Relaxed point defects in Cs20Li2Cu8TiNb8MoTe40 (C2)

Each is one defect in a periodic cell, named by the atoms that it adds and removes. Nearby atoms may have rearranged, and its site needn't be the most stable one. Unless it was free, the lattice is the bulk crystal's, which may come from another functional.

One Cu vacancy (Cs20Cu7Li2MoNb8Te40Ti), relaxed in r2SCAN:
79
Lattice="-0.9652 0 12.3642 0 13.6166 0 -19.4329 -20.4249 -0.0081" pbc="T T T"
Cs -19.429 -20.343 -0.002
Te -17.053 -10.238 0.195
Te -14.088 -7.237 0.402
Cs -11.704 -10.663 0.598
Te -9.366 -7.244 0.811
Te -6.434 3.345 0.988
Nb -3.965 -1.935 1.244
Cs -3.943 6.776 1.167
Te -1.707 3.375 1.293
Te -18.1 -14.037 1.636
Cu -15.683 -8.732 1.841
Cs -15.589 -3.752 1.81
Te -13.207 -0.409 2.137
Te -10.356 -3.441 2.427
Cs -8.089 -0.068 2.422
Nb -7.984 4.864 2.456
Te -5.58 -3.466 2.643
Te -2.577 -0.492 2.938
Li -19.652 -15.716 3.041
Cs -19.646 -10.659 3.037
Te -17.283 -7.226 3.27
Te -14.299 -10.207 3.499
Cs -11.989 -6.768 3.706
Nb -11.943 -1.927 3.807
Te -9.593 3.372 3.903
Te -6.544 6.307 4.121
Cs -4.27 2.886 4.181
Cu -4.204 -2.003 4.324
Te -1.797 6.283 4.647
Cs -15.932 -13.615 4.828
Te -18.275 -17.133 4.912
Nb -15.934 -8.746 4.937
Te -13.648 -3.396 5.19
Te -10.536 -0.463 5.491
Cu -8.188 4.849 5.541
Cs -8.158 -3.874 5.56
Te -5.822 -0.485 5.716
Te -2.848 10.134 6.01
Mo -19.905 -15.647 6.174
Cs -19.904 -6.926 6.172
Te -17.55 -10.282 6.342
Te -14.575 -7.287 6.637
Cs -12.224 -10.718 6.793
Cu -12.233 -1.937 6.814
Te -9.824 -7.259 6.928
Te -6.81 3.404 7.229
Nb -4.46 -1.945 7.417
Te -2.102 3.273 7.425
Cs -4.498 6.803 7.493
Te -18.575 -14.166 7.726
Cu -16.193 -8.808 8.03
Cs -16.147 -3.918 8.204
Te -13.919 -0.484 8.168
Te -10.78 -3.397 8.405
Nb -8.466 4.899 8.632
Cs -8.382 0.017 8.673
Te -6.085 -3.408 8.867
Te -3.095 -0.433 9.077
Li -0.756 4.704 9.31
Cs -0.739 9.732 9.325
Te -17.823 -7.312 9.426
Te -14.807 -10.272 9.696
Nb -12.416 -1.895 9.826
Cs -12.416 -6.78 9.875
Te -10.104 3.405 10.035
Te -7.158 6.412 10.329
Cu -4.699 -1.926 10.516
Cs -4.718 3.015 10.507
Te -2.357 6.356 10.685
Te -18.722 -17.051 11.08
Nb -16.42 -8.75 11.112
Cs -16.367 -13.687 11.253
Te -13.904 -3.402 11.308
Te -11.063 -0.363 11.419
Cu -8.755 4.874 11.72
Cs -8.816 -3.762 11.791
Te -6.294 -0.423 11.952
Te -3.319 10.2 12.168
Ti -0.987 4.894 12.359
